Relaxed structures from a DFT study of an N vacancy near the interface of Si2N2O on Si(001)

They can include metastable forms and reference structures, such as a clean host or a free molecule. Learned potentials proposed many of the starting structures, and made any amorphous part.

A reaction's end (H10N49O25Si161, charge +1), relaxed in r2SCAN:
245
Lattice="11.5491 0 0 0 11.5491 0 -0.0578 0.2343 28.0609" pbc="T T T"
O 7.349 7.479 0.094
N 11.322 0.237 0.169
N 3.495 3.348 0.368
Si 9.486 3.914 0.716
Si 6.534 11.492 0.673
Si 1.378 0.344 0.892
Si 5.099 3.709 0.923
Si 5.884 7.639 0.854
Si 1.365 7.781 0.904
Si 9.697 0.101 0.985
Si 10.476 7.808 0.988
Si 2.068 4.033 1.15
Si 1.896 9.816 2.041
Si 5.811 1.815 2.106
Si 9.62 5.871 2.078
Si 5.96 9.646 2.095
Si 5.582 5.718 2.182
Si 9.754 9.673 2.249
Si 9.521 2.064 2.251
Si 1.668 2.091 2.417
Si 1.92 5.992 2.366
Si 7.641 5.812 3.444
Si 3.897 9.754 3.379
Si 3.805 1.914 3.486
Si 7.621 1.985 3.593
Si 11.471 5.774 3.597
Si 7.783 9.611 3.568
Si 0.088 9.744 3.617
Si 11.354 2.039 3.745
Si 3.825 5.926 3.69
Si 3.829 0.04 4.886
Si 3.832 3.877 4.87
Si 7.667 3.933 4.896
Si 7.68 7.697 4.914
Si 11.53 7.76 4.919
Si 3.866 7.891 4.917
Si 7.696 11.573 4.91
Si 11.507 0.07 5.014
Si 11.472 3.944 5.05
Si 1.924 0.06 6.294
Si 1.926 3.885 6.271
Si 5.742 3.927 6.253
Si 9.537 3.927 6.34
Si 9.6 7.736 6.301
Si 1.922 7.773 6.272
Si 5.767 7.789 6.304
Si 5.757 11.598 6.26
Si 9.573 11.583 6.338
Si 1.921 1.984 7.649
Si 5.761 1.998 7.614
Si 1.938 5.814 7.615
Si 5.735 5.828 7.645
Si 9.576 1.983 7.67
Si 9.582 5.826 7.699
Si 1.897 9.685 7.655
Si 5.761 9.709 7.667
Si 9.573 9.66 7.688
Si 3.844 2.003 8.994
Si 7.655 1.987 9.026
Si 11.528 1.98 8.994
Si 0.01 5.78 8.986
Si 3.82 5.799 9.02
Si 7.647 5.814 9.044
Si 3.827 9.696 9.021
Si 11.529 9.671 9.02
Si 7.655 9.697 9.06
Si 0.005 7.702 10.325
Si 3.826 7.736 10.336
Si 3.833 0.106 10.366
Si 7.655 0.091 10.415
Si -0.003 3.874 10.4
Si 3.813 3.881 10.419
Si 7.659 3.88 10.434
Si 7.641 7.745 10.377
Si -0.019 11.622 10.361
Si 9.62 7.709 11.647
Si 1.909 0.14 11.722
Si 1.918 7.732 11.697
Si 5.712 7.705 11.726
Si 9.614 11.627 11.725
Si 5.719 0.098 11.778
Si 5.719 3.842 11.807
Si 1.894 3.859 11.823
Si 9.625 3.859 11.775
Si 9.63 9.636 12.96
Si 1.907 9.716 12.952
Si 5.683 9.656 13.009
Si 1.931 5.84 13.113
Si 5.747 5.783 13.121
Si 9.576 5.835 13.062
Si 9.651 1.94 13.184
Si 1.888 1.955 13.278
Si 5.706 1.965 13.274
Si 7.668 9.536 14.209
Si 0.018 9.818 14.292
Si 11.514 5.929 14.4
Si 3.748 9.675 14.362
Si 7.727 1.917 14.53
Si 3.844 5.722 14.522
Si 7.681 5.736 14.465
Si 3.776 1.909 14.743
Si 11.509 1.976 14.698
Si 7.656 11.359 15.605
Si 7.599 7.718 15.695
Si 3.803 7.763 15.711
Si 11.451 7.987 15.66
Si -0.021 4.112 15.845
Si 7.819 3.861 15.908
Si 3.767 11.363 15.994
Si 11.437 11.443 15.995
Si 3.81 3.922 16.107
Si 1.804 7.495 16.898
Si 9.508 8.196 16.921
Si 5.862 10.667 16.917
Si 5.692 8.142 17.048
Si 5.909 3.645 17.243
Si 9.353 11.108 17.183
Si 9.728 4.392 17.328
Si 1.783 4.489 17.313
Si 1.779 11.115 17.422
O 9.313 0.99 18.025
N 1.654 6.149 17.986
N 9.077 9.569 18.045
N 6.106 2.178 18.273
H 10.074 3.332 18.294
O 5.383 7.205 18.388
O 1.418 3.489 18.547
Si 9.754 6.559 18.466
H 3.95 9.393 18.474
N 1.944 0.763 18.648
N 6.334 4.67 18.63
Si 6.183 0.493 18.748
H 3.884 8.737 18.822
N 8.257 7.142 19.111
Si 5.538 5.956 19.426
Si 8.883 1.459 19.509
Si 1.72 2.245 19.515
Si 6.664 3.248 19.519
Si 8.289 8.843 19.486
Si 1.111 6.562 19.646
N 11.025 7.057 19.603
Si 1.628 9.568 19.56
N 4.877 11.276 19.645
Si 3.337 0.405 19.745
N 7.529 0.476 19.89
H 7.926 6.669 19.947
O 6.807 9.397 19.918
O 0.043 9.675 19.922
N 3.381 2.101 20.012
N 8.262 3.015 19.981
N 4.124 5.149 19.988
N 2.094 7.973 20.22
O 10.165 1.197 20.463
N 2.504 10.666 20.578
Si 4.142 3.448 20.698
Si 10.853 8.422 20.684
N 1.349 5.352 20.777
O 6.276 6.486 20.831
Si 5.527 10.039 20.764
O 5.732 3.137 20.859
N 9.235 8.802 20.933
N 0.818 2.53 21.008
Si 3.012 5.508 21.227
N 4.726 8.614 21.405
Si 7.51 0.35 21.61
Si 10.848 2.101 21.634
Si 8.433 3.281 21.701
Si 3.063 8.178 21.746
O 10.042 3.526 21.811
Si 1.351 3.956 21.82
N 3.069 3.933 21.892
N 6.045 11.149 22.008
H 7.681 4.453 22.123
Si 5.902 7.47 22.102
O -0.013 8.229 22.149
Si 2.406 10.811 22.256
N 8.739 10.995 22.339
N 8.046 1.785 22.503
N 3.055 6.637 22.478
Si 8.692 9.311 22.479
O 3.616 0.205 22.669
N 7.163 8.503 22.728
O 1.069 11.47 22.824
N 2.574 9.286 22.943
Si 5.123 0.349 23.217
N 10.751 1.451 23.248
Si 9.143 0.73 23.428
N 5.163 2.062 23.378
H 6.05 2.545 23.44
N 0.816 4.307 23.455
N 5.37 6.41 23.455
H 6.782 8.845 23.612
Si 11.101 8.089 23.72
O 7.931 6.074 23.848
Si 0.82 1.109 23.905
N 10.525 6.515 23.915
N 9.736 9.135 23.906
N 2.205 2.153 23.964
Si 3.76 6.011 23.974
Si 3.879 2.638 24.311
N 3.497 4.349 24.443
Si 11.312 5.131 24.44
Si 6.514 5.978 24.605
Si 2.197 9.374 24.61
Si 1.896 3.705 24.681
Si 9.198 5.958 24.803
N 0.88 8.235 24.817
N 5.372 11.376 24.813
H 1.79 10.715 24.908
N 8.51 11.57 24.907
N 9.867 4.371 25.011
H 5.19 10.428 25.114
O 6.541 4.477 25.219
Si 9.207 10.041 25.279
N 3.193 6.814 25.393
O 0.58 0.728 25.466
O 3.459 9.318 25.704
O 6.424 7.125 25.765
N 0.647 5.571 25.894
Si 1.5 7.014 25.872
N 4.126 2.104 25.977
Si 5.405 0.986 26.076
N 6.854 1.961 26.14
O 8.077 9.198 26.104
O 8.907 6.694 26.224
N 9.787 1.748 26.314
N 1.63 3.273 26.341
O 10.418 10.501 26.272
Si 8.25 0.989 26.371
Si 9.754 3.445 26.439
Si 10.976 0.489 26.544
Si 6.866 3.63 26.594
Si 7.693 7.712 26.596
Si 3.547 7.974 26.635
Si 2.935 2.455 27.151
Si 0.785 4.445 27.268
N 8.361 3.891 27.359
N 1.986 7.711 27.381
O 5.439 11.662 27.459
O 5.773 4.242 27.576
H 10.015 8.182 27.636
N 10.779 3.987 27.694
O 4.712 8.046 27.717
O 2.399 1.033 27.787
N 8.136 0.294 28.005

A reaction's end (H10N49O25Si161, charge +1), relaxed in r2SCAN:
245
Lattice="11.5491 0 0 0 11.5491 0 -0.0578 0.2343 28.0609" pbc="T T T"
O 7.366 7.494 0.102
N 11.322 0.235 0.176
N 3.5 3.342 0.377
Si 9.49 3.912 0.725
Si 6.539 11.486 0.679
Si 1.378 0.339 0.901
Si 5.104 3.706 0.927
Si 5.9 7.639 0.866
Si 1.364 7.78 0.913
Si 9.697 0.097 0.991
Si 10.477 7.806 0.991
Si 2.073 4.028 1.161
Si 1.893 9.812 2.046
Si 5.813 1.81 2.107
Si 9.62 5.869 2.081
Si 5.962 9.645 2.103
Si 5.588 5.714 2.184
Si 9.52 2.06 2.253
Si 9.752 9.669 2.252
Si 1.666 2.086 2.422
Si 1.92 5.989 2.371
Si 7.642 5.806 3.447
Si 3.894 9.748 3.377
Si 3.804 1.908 3.484
Si 7.619 1.98 3.594
Si 11.469 5.769 3.599
Si 7.784 9.607 3.572
Si 0.085 9.74 3.619
Si 11.35 2.034 3.747
Si 3.826 5.923 3.689
Si 3.826 3.872 4.865
Si 7.663 3.927 4.896
Si 7.675 7.692 4.913
Si 11.524 7.755 4.917
Si 3.859 7.887 4.914
Si 3.819 11.582 4.88
Si 7.69 11.568 4.91
Si 11.499 0.064 5.014
Si 11.466 3.939 5.05
Si 5.734 3.921 6.248
Si 5.745 11.587 6.248
Si 1.916 0.053 6.29
Si 1.92 3.879 6.267
Si 9.53 3.921 6.339
Si 9.594 7.732 6.297
Si 1.915 7.768 6.268
Si 5.759 7.784 6.296
Si 9.566 11.576 6.336
Si 1.909 1.976 7.643
Si 5.745 1.984 7.596
Si 1.927 5.809 7.609
Si 5.722 5.824 7.635
Si 9.564 1.975 7.664
Si 9.572 5.824 7.692
Si 1.886 9.678 7.65
Si 5.747 9.702 7.658
Si 9.561 9.654 7.684
Si 3.834 1.994 8.983
Si 7.632 1.968 9.004
Si 11.516 1.973 8.987
Si -0.002 5.777 8.979
Si 3.809 5.795 9.01
Si 7.632 5.813 9.029
Si 3.815 9.687 9.014
Si 7.639 9.688 9.049
Si 11.516 9.663 9.015
Si -0.012 7.696 10.321
Si 3.81 7.729 10.331
Si 3.822 0.097 10.356
Si 3.801 3.874 10.402
Si 7.629 3.864 10.391
Si 11.526 3.869 10.387
Si 7.62 7.741 10.368
Si 7.637 11.628 10.402
Si 11.513 11.614 10.354
Si 9.597 7.697 11.636
Si 1.898 0.131 11.708
Si 9.577 3.838 11.727
Si 1.902 7.723 11.692
Si 5.694 7.697 11.723
Si 9.593 11.607 11.714
Si 1.88 3.863 11.799
Si 5.71 3.854 11.782
Si 5.705 11.635 11.771
Si 1.894 9.712 12.944
Si 9.513 5.795 13.01
Si 5.666 9.646 13.011
Si 9.613 9.621 12.96
Si 1.901 5.828 13.106
Si 5.709 5.778 13.121
Si 9.62 1.931 13.151
Si 1.876 1.958 13.244
Si 5.717 1.975 13.233
Si 7.651 9.515 14.213
Si 11.43 5.874 14.311
Si 0.01 9.765 14.289
Si 3.727 9.657 14.367
Si 7.715 1.916 14.524
Si 7.644 5.74 14.461
Si 3.816 5.758 14.528
Si 11.487 1.986 14.647
Si 3.788 1.968 14.677
Si 11.424 7.863 15.566
Si 7.662 11.349 15.592
Si 7.556 7.714 15.726
Si 11.498 4.099 15.812
Si 3.725 7.766 15.757
Si 7.795 3.864 15.902
Si 3.856 11.436 15.905
Si 11.409 11.452 15.943
Si 3.788 3.932 16.094
Si 1.707 7.457 16.944
Si 9.515 8.172 16.888
Si 5.873 10.678 16.928
Si 5.622 8.16 17.074
Si 5.883 3.659 17.24
Si 9.354 11.101 17.182
Si 1.857 11.474 17.229
Si 9.714 4.383 17.314
Si 1.744 4.45 17.299
O 9.309 0.983 18.024
N 1.629 6.053 17.998
H 1.424 8.49 17.953
N 9.097 9.559 18.031
N 6.088 2.197 18.285
H 10.06 3.315 18.273
H 2.107 10.033 18.253
O 1.384 3.458 18.543
Si 9.765 6.553 18.458
O 5.321 7.278 18.457
N 6.307 4.699 18.623
Si 6.177 0.508 18.747
N 1.952 0.802 18.661
N 8.274 7.138 19.119
Si 5.521 5.986 19.44
Si 8.88 1.476 19.502
Si 6.661 3.278 19.515
Si 8.311 8.841 19.475
Si 1.732 2.271 19.55
Si 1.133 6.515 19.636
N 11.043 7.026 19.613
N 4.866 11.236 19.626
Si 1.704 9.508 19.706
Si 3.35 0.412 19.759
N 7.522 0.496 19.888
O 6.835 9.404 19.926
O 0.105 9.626 19.87
N 3.396 2.105 20.044
N 8.261 3.034 19.974
N 4.127 5.159 20.024
H 7.947 6.668 19.959
N 2.168 7.94 20.263
O 10.166 1.216 20.456
N 2.502 10.704 20.624
Si 4.158 3.46 20.727
Si 10.875 8.398 20.669
N 1.359 5.345 20.812
O 6.292 6.486 20.842
Si 5.545 10.03 20.767
O 5.749 3.156 20.87
N 9.27 8.825 20.916
N 0.831 2.527 21.036
Si 3.017 5.51 21.263
N 4.757 8.613 21.437
Si 7.514 0.361 21.605
Si 10.848 2.111 21.638
Si 8.435 3.293 21.697
O 10.045 3.536 21.81
Si 3.109 8.163 21.802
N 3.083 3.93 21.923
Si 1.365 3.951 21.852
N 6.048 11.159 22.001
H 7.687 4.464 22.127
Si 5.935 7.466 22.118
O 0.01 8.237 22.141
Si 2.427 10.828 22.307
N 8.745 11.005 22.332
N 8.052 1.794 22.5
N 3.066 6.628 22.525
Si 8.722 9.32 22.467
O 3.63 0.225 22.712
N 7.203 8.499 22.728
O 1.076 11.463 22.862
N 2.605 9.294 22.97
Si 5.148 0.356 23.23
N 10.755 1.457 23.248
Si 9.147 0.737 23.427
N 5.18 2.068 23.394
H 6.063 2.558 23.471
N 0.828 4.306 23.478
N 5.391 6.409 23.471
H 6.837 8.83 23.624
Si 11.124 8.094 23.717
Si 0.82 1.121 23.92
O 7.948 6.078 23.858
N 10.544 6.522 23.921
N 9.765 9.15 23.896
N 2.209 2.158 23.977
Si 3.784 6.004 24.008
Si 3.887 2.633 24.324
N 3.513 4.344 24.47
Si 11.326 5.137 24.455
Si 6.534 5.974 24.619
Si 2.214 9.378 24.638
Si 1.907 3.708 24.704
Si 9.216 5.966 24.812
N 0.9 8.233 24.822
N 5.404 11.374 24.82
H 1.801 10.716 24.939
N 8.521 11.574 24.905
N 9.88 4.378 25.021
H 5.232 10.422 25.116
O 6.558 4.471 25.223
Si 9.221 10.045 25.273
N 3.212 6.811 25.419
O 0.582 0.737 25.477
O 3.476 9.318 25.726
O 6.441 7.117 25.782
N 0.663 5.572 25.908
Si 1.516 7.014 25.885
N 4.128 2.089 25.987
Si 5.413 0.98 26.087
N 6.859 1.958 26.149
O 8.089 9.195 26.089
O 8.926 6.699 26.233
N 9.79 1.751 26.321
O 10.426 10.503 26.274
Si 8.255 0.987 26.375
N 1.635 3.268 26.358
Si 9.76 3.449 26.447
Si 10.978 0.493 26.553
Si 6.873 3.627 26.603
Si 7.71 7.716 26.605
Si 3.559 7.974 26.657
Si 2.94 2.447 27.165
Si 0.792 4.443 27.283
N 8.366 3.893 27.366
N 1.993 7.716 27.393
O 5.443 11.652 27.466
O 5.773 4.237 27.576
H 10.022 8.185 27.638
N 10.783 3.988 27.703
O 4.726 8.045 27.733
O 2.401 1.024 27.796
N 8.14 0.287 28.005

A reaction's end (H10N49O25Si161, charge +1), relaxed in r2SCAN:
245
Lattice="11.5491 0 0 0 11.5491 0 -0.0578 0.2343 28.0609" pbc="T T T"
O 7.361 7.469 0.107
N 11.326 0.23 0.165
N 3.499 3.343 0.365
Si 9.484 3.904 0.714
Si 6.536 11.477 0.664
Si 1.379 0.337 0.897
Si 5.104 3.705 0.916
Si 5.892 7.639 0.86
Si 1.365 7.783 0.906
Si 9.701 0.099 0.986
Si 10.476 7.813 0.991
Si 2.072 4.03 1.148
Si 1.895 9.817 2.046
Si 5.809 1.811 2.096
Si 9.618 5.872 2.071
Si 5.962 9.648 2.1
Si 5.581 5.718 2.178
Si 9.521 2.064 2.251
Si 9.756 9.678 2.254
Si 1.665 2.093 2.416
Si 1.918 5.993 2.363
Si 7.64 5.824 3.44
Si 3.897 9.767 3.378
Si 3.804 1.925 3.482
Si 7.616 1.994 3.587
Si 11.467 5.785 3.594
Si 7.785 9.628 3.572
Si 0.088 9.759 3.621
Si 11.353 2.053 3.745
Si 3.824 5.937 3.686
Si 7.693 0.042 4.913
Si 3.826 0.057 4.885
Si 3.83 3.891 4.867
Si 7.664 3.947 4.891
Si 7.678 7.712 4.91
Si 11.527 7.775 4.917
Si 3.863 7.906 4.911
Si 11.504 0.088 5.017
Si 11.469 3.96 5.05
Si 5.739 3.951 6.249
Si 1.922 0.086 6.294
Si 5.752 0.076 6.259
Si 9.57 0.062 6.341
Si 1.924 3.909 6.269
Si 9.532 3.951 6.338
Si 1.921 7.798 6.267
Si 5.764 7.817 6.296
Si 9.598 7.763 6.297
Si 5.757 2.026 7.613
Si 1.936 5.843 7.609
Si 5.729 5.86 7.635
Si 1.918 2.012 7.651
Si 9.57 2.013 7.674
Si 9.579 5.856 7.692
Si 1.894 9.712 7.652
Si 5.756 9.737 7.663
Si 9.569 9.688 7.687
Si 3.842 2.043 8.996
Si 7.647 2.026 9.029
Si 11.526 2.02 8.996
Si 0.008 5.822 8.98
Si 3.818 5.839 9.013
Si 7.64 5.86 9.03
Si 3.823 9.73 9.018
Si 11.527 9.705 9.018
Si 7.649 9.734 9.056
Si 0.003 7.74 10.326
Si 3.821 7.774 10.336
Si -0.022 0.11 10.358
Si 3.834 0.142 10.362
Si 7.651 0.127 10.414
Si -0.007 3.922 10.395
Si 3.81 3.929 10.416
Si 7.646 3.936 10.419
Si 7.636 7.785 10.372
Si 9.614 7.751 11.643
Si 9.613 0.116 11.724
Si 1.91 0.186 11.716
Si 5.709 7.743 11.723
Si 1.915 7.777 11.702
Si 5.715 0.135 11.78
Si 1.89 3.937 11.817
Si 5.715 3.921 11.804
Si 9.607 3.935 11.752
Si 5.685 9.688 13.012
Si 9.634 9.673 12.964
Si 1.908 9.769 12.952
Si 9.625 2.014 13.138
Si 1.916 5.902 13.14
Si 9.578 5.89 13.071
Si 1.886 2.023 13.246
Si 5.725 2.03 13.242
Si 5.718 5.848 13.15
Si 7.671 9.553 14.211
Si 0.024 9.842 14.298
Si 11.493 6.045 14.42
Si 3.749 9.694 14.366
Si 7.729 1.962 14.523
Si 7.672 5.782 14.465
Si 11.485 2.12 14.623
Si 3.821 5.846 14.571
Si 3.79 2.043 14.691
Si 7.67 11.389 15.586
Si 7.617 7.748 15.721
Si -0.006 8.048 15.737
Si -0.021 4.214 15.843
Si 3.718 7.851 15.821
Si 7.811 3.9 15.904
Si 3.902 11.476 15.886
Si 11.366 11.587 15.873
Si 3.805 4.012 16.122
Si 9.551 8.232 16.922
Si 5.906 10.676 16.932
Si 1.835 11.648 17.029
Si 5.681 8.14 17.051
Si 5.906 3.659 17.247
Si 9.35 11.137 17.186
Si 9.718 4.42 17.319
Si 1.771 4.596 17.334
Si 1.794 7.826 17.257
O 9.298 1.017 18.022
N 9.087 9.606 18.049
N 1.649 6.213 18.067
N 6.108 2.179 18.27
H 10.062 3.352 18.279
O 5.379 7.186 18.394
O 1.427 3.491 18.514
Si 9.758 6.568 18.468
N 1.917 0.739 18.579
N 6.334 4.665 18.646
H 4.019 9.38 18.62
Si 6.18 0.498 18.757
H 3.99 8.711 18.947
N 8.256 7.165 19.086
Si 5.524 5.94 19.441
Si 8.873 1.455 19.515
Si 1.706 2.253 19.496
Si 6.666 3.239 19.523
Si 8.296 8.858 19.478
Si 1.668 9.295 19.529
N 4.876 11.259 19.646
Si 3.32 0.347 19.695
Si 1.089 6.47 19.722
N 10.997 6.965 19.679
N 7.524 0.469 19.896
H 7.9 6.687 19.91
O 6.804 9.383 19.916
O 0.088 9.552 19.863
N 3.362 2.056 19.966
N 8.264 3.009 19.993
N 4.12 5.113 20.018
N 2.116 7.825 20.351
O 10.156 1.163 20.457
N 2.47 10.57 20.459
Si 4.137 3.395 20.69
Si 10.847 8.375 20.691
N 1.343 5.26 20.835
O 6.284 6.46 20.839
Si 5.525 10.007 20.769
O 5.725 3.083 20.853
N 9.241 8.806 20.927
N 0.819 2.469 21
Si 3.009 5.45 21.268
N 4.733 8.572 21.431
Si 7.509 0.327 21.616
Si 10.845 2.055 21.631
Si 8.44 3.26 21.713
O 10.052 3.486 21.817
Si 3.084 8.097 21.811
Si 1.364 3.871 21.855
N 3.082 3.856 21.906
N 6.05 11.113 22.006
H 7.692 4.431 22.146
Si 5.919 7.435 22.119
O -0.018 8.226 22.16
Si 2.388 10.751 22.16
N 8.737 10.972 22.345
N 8.047 1.761 22.511
N 3.059 6.562 22.541
Si 8.701 9.288 22.483
O 3.609 11.718 22.517
N 7.179 8.472 22.736
O 1.078 11.431 22.773
N 2.581 9.267 22.932
Si 5.082 0.312 23.177
N 10.759 1.401 23.242
Si 9.142 0.701 23.435
N 5.149 2.019 23.363
H 6.048 2.481 23.42
N 0.815 4.234 23.479
N 5.387 6.375 23.474
H 6.799 8.816 23.62
Si 11.112 8.07 23.73
Si 0.83 1.048 23.888
O 7.953 6.058 23.863
N 10.549 6.49 23.921
N 9.742 9.112 23.915
N 2.217 2.092 23.968
Si 3.782 5.959 24.018
Si 3.888 2.599 24.317
Si 11.329 5.101 24.448
N 3.497 4.299 24.461
Si 6.536 5.945 24.617
Si 2.207 9.366 24.6
Si 1.898 3.642 24.696
Si 9.22 5.942 24.816
N 0.902 8.217 24.817
N 5.301 11.347 24.783
H 1.816 10.712 24.89
N 8.504 11.541 24.911
N 9.879 4.351 25.017
H 5.141 10.396 25.089
O 6.554 4.436 25.207
Si 9.204 10.014 25.287
O 0.576 0.678 25.45
N 3.215 6.772 25.428
O 3.467 9.287 25.689
O 6.44 7.075 25.792
N 0.66 5.553 25.901
Si 1.516 6.995 25.882
N 4.131 2.077 25.985
Si 5.399 0.947 26.06
N 6.851 1.926 26.129
O 8.07 9.171 26.102
O 8.931 6.679 26.237
N 9.791 1.724 26.304
O 10.411 10.476 26.284
Si 8.252 0.965 26.37
N 1.622 3.233 26.353
Si 9.759 3.42 26.441
Si 10.978 0.465 26.541
Si 6.867 3.596 26.589
Si 7.705 7.685 26.61
Si 3.557 7.959 26.644
Si 2.944 2.435 27.161
Si 0.787 4.423 27.271
N 8.361 3.859 27.356
N 1.992 7.71 27.386
O 5.456 11.614 27.437
O 5.776 4.223 27.564
H 10.014 8.197 27.641
N 10.779 3.969 27.696
O 4.726 8.058 27.719
O 2.414 1.012 27.799
N 8.141 0.284 28.007

A reaction's end (H10N49O25Si161, charge +1), relaxed in r2SCAN:
245
Lattice="11.5491 0 0 0 11.5491 0 -0.0578 0.2343 28.0609" pbc="T T T"
O 7.366 7.496 0.102
N 11.322 0.236 0.176
N 3.501 3.342 0.377
Si 9.49 3.913 0.724
Si 6.54 11.487 0.679
Si 1.378 0.34 0.901
Si 5.105 3.707 0.926
Si 5.901 7.64 0.866
Si 1.365 7.78 0.913
Si 9.698 0.097 0.991
Si 10.478 7.806 0.991
Si 2.074 4.029 1.16
Si 1.893 9.812 2.046
Si 5.814 1.811 2.105
Si 9.62 5.869 2.08
Si 5.962 9.646 2.103
Si 5.588 5.715 2.184
Si 9.52 2.06 2.253
Si 9.753 9.669 2.251
Si 1.666 2.087 2.422
Si 1.92 5.99 2.371
Si 7.642 5.807 3.447
Si 3.894 9.749 3.376
Si 3.804 1.909 3.484
Si 7.619 1.98 3.594
Si 11.469 5.77 3.599
Si 7.784 9.608 3.571
Si 0.085 9.741 3.618
Si 11.35 2.035 3.747
Si 3.826 5.923 3.688
Si 3.826 3.873 4.865
Si 7.663 3.928 4.896
Si 7.675 7.692 4.912
Si 11.524 7.756 4.917
Si 3.859 7.887 4.913
Si 3.819 11.583 4.88
Si 7.69 11.569 4.909
Si 11.499 0.065 5.013
Si 11.465 3.94 5.05
Si 5.734 3.922 6.247
Si 5.745 11.588 6.248
Si 1.916 0.054 6.29
Si 1.919 3.88 6.267
Si 9.529 3.921 6.339
Si 9.594 7.732 6.297
Si 1.915 7.769 6.268
Si 5.759 7.785 6.296
Si 9.566 11.577 6.335
Si 1.909 1.977 7.643
Si 5.744 1.985 7.596
Si 1.926 5.81 7.608
Si 5.722 5.825 7.635
Si 9.563 1.976 7.664
Si 9.571 5.824 7.692
Si 1.885 9.679 7.65
Si 5.747 9.703 7.658
Si 9.561 9.655 7.684
Si 3.833 1.995 8.983
Si 7.632 1.969 9.003
Si 11.516 1.974 8.987
Si -0.003 5.778 8.979
Si 3.809 5.796 9.01
Si 7.632 5.814 9.029
Si 3.814 9.688 9.014
Si 7.638 9.69 9.049
Si 11.516 9.664 9.015
Si -0.013 7.697 10.321
Si 3.809 7.73 10.331
Si 3.822 0.098 10.356
Si 3.801 3.875 10.402
Si 7.629 3.865 10.391
Si 11.526 3.87 10.387
Si 7.62 7.743 10.368
Si 7.636 11.629 10.401
Si 11.513 11.615 10.355
Si 9.596 7.699 11.636
Si 1.897 0.132 11.709
Si 9.577 3.839 11.727
Si 1.901 7.724 11.692
Si 5.693 7.698 11.722
Si 9.592 11.608 11.714
Si 1.88 3.864 11.799
Si 5.71 3.855 11.782
Si 5.705 11.636 11.771
Si 1.894 9.713 12.944
Si 9.512 5.796 13.01
Si 5.666 9.647 13.011
Si 9.613 9.623 12.96
Si 1.901 5.829 13.105
Si 5.709 5.779 13.121
Si 9.62 1.932 13.152
Si 1.876 1.959 13.244
Si 5.717 1.977 13.233
Si 7.65 9.517 14.213
Si 11.43 5.874 14.31
Si 0.01 9.766 14.289
Si 3.727 9.659 14.367
Si 7.715 1.918 14.525
Si 7.643 5.742 14.461
Si 3.816 5.759 14.528
Si 11.487 1.986 14.647
Si 3.788 1.97 14.677
Si 11.423 7.863 15.565
Si 7.662 11.351 15.592
Si 7.555 7.716 15.726
Si 11.499 4.1 15.812
Si 3.724 7.767 15.757
Si 7.796 3.866 15.902
Si 3.856 11.438 15.905
Si 11.409 11.453 15.944
Si 3.789 3.934 16.094
Si 1.705 7.458 16.944
Si 9.514 8.173 16.888
Si 5.873 10.681 16.927
Si 5.621 8.161 17.074
Si 5.884 3.66 17.24
Si 9.355 11.102 17.183
Si 1.857 11.475 17.23
Si 9.715 4.384 17.314
Si 1.745 4.452 17.299
O 9.31 0.984 18.024
N 1.63 6.055 17.998
H 1.417 8.491 17.953
N 9.098 9.56 18.032
N 6.089 2.198 18.285
H 10.061 3.316 18.273
H 2.111 10.035 18.255
O 1.386 3.46 18.544
Si 9.766 6.554 18.459
O 5.321 7.279 18.458
N 6.308 4.7 18.623
Si 6.178 0.509 18.747
N 1.952 0.802 18.663
N 8.274 7.139 19.119
Si 5.522 5.987 19.441
Si 8.881 1.477 19.502
Si 6.662 3.28 19.515
Si 8.312 8.843 19.475
Si 1.733 2.272 19.55
Si 1.133 6.516 19.636
N 11.044 7.027 19.613
N 4.867 11.238 19.625
Si 1.706 9.509 19.707
Si 3.35 0.413 19.76
N 7.523 0.498 19.888
O 6.836 9.406 19.926
O 0.106 9.627 19.872
N 3.397 2.106 20.045
N 8.262 3.036 19.974
N 4.128 5.16 20.024
H 7.946 6.669 19.958
N 2.17 7.941 20.264
O 10.167 1.218 20.457
N 2.504 10.705 20.626
Si 4.159 3.461 20.727
Si 10.876 8.399 20.67
N 1.359 5.346 20.813
O 6.293 6.487 20.842
Si 5.546 10.032 20.767
O 5.75 3.157 20.87
N 9.271 8.825 20.917
N 0.831 2.528 21.036
Si 3.018 5.511 21.263
N 4.758 8.615 21.437
Si 7.515 0.362 21.606
Si 10.849 2.112 21.638
Si 8.436 3.294 21.697
O 10.046 3.538 21.811
Si 3.111 8.164 21.802
N 3.083 3.932 21.923
Si 1.365 3.952 21.852
N 6.049 11.161 22.001
H 7.689 4.466 22.127
Si 5.936 7.467 22.118
O 0.012 8.237 22.142
Si 2.428 10.828 22.308
N 8.746 11.006 22.332
N 8.053 1.795 22.5
N 3.067 6.629 22.525
Si 8.723 9.321 22.467
O 3.631 0.226 22.712
N 7.203 8.5 22.729
O 1.078 11.463 22.864
N 2.606 9.295 22.971
Si 5.149 0.357 23.23
N 10.756 1.458 23.249
Si 9.148 0.738 23.427
N 5.181 2.069 23.394
H 6.063 2.56 23.471
N 0.829 4.306 23.478
N 5.392 6.41 23.471
H 6.839 8.83 23.625
Si 11.125 8.095 23.717
Si 0.821 1.122 23.92
O 7.949 6.079 23.858
N 10.544 6.522 23.921
N 9.766 9.15 23.896
N 2.211 2.159 23.978
Si 3.785 6.005 24.007
Si 3.888 2.633 24.325
N 3.514 4.345 24.47
Si 11.327 5.137 24.455
Si 6.535 5.975 24.619
Si 2.214 9.378 24.638
Si 1.908 3.709 24.705
Si 9.216 5.967 24.812
N 0.9 8.233 24.822
N 5.404 11.373 24.82
H 1.802 10.717 24.941
N 8.521 11.574 24.905
N 9.881 4.379 25.02
H 5.227 10.421 25.114
O 6.559 4.471 25.222
Si 9.222 10.045 25.273
N 3.213 6.812 25.419
O 0.584 0.738 25.477
O 3.477 9.319 25.727
O 6.441 7.116 25.783
N 0.664 5.572 25.907
Si 1.517 7.014 25.885
N 4.128 2.089 25.987
Si 5.414 0.98 26.087
N 6.86 1.958 26.149
O 8.09 9.196 26.088
O 8.927 6.7 26.234
N 9.791 1.751 26.32
O 10.427 10.504 26.273
Si 8.256 0.987 26.374
N 1.635 3.269 26.358
Si 9.76 3.449 26.447
Si 10.979 0.493 26.553
Si 6.873 3.627 26.602
Si 7.71 7.716 26.605
Si 3.559 7.974 26.657
Si 2.941 2.447 27.164
Si 0.792 4.443 27.283
N 8.366 3.893 27.365
N 1.993 7.716 27.392
O 5.444 11.652 27.466
O 5.773 4.238 27.575
H 10.026 8.185 27.637
N 10.784 3.989 27.702
O 4.725 8.046 27.734
O 2.402 1.024 27.796
N 8.141 0.288 28.005
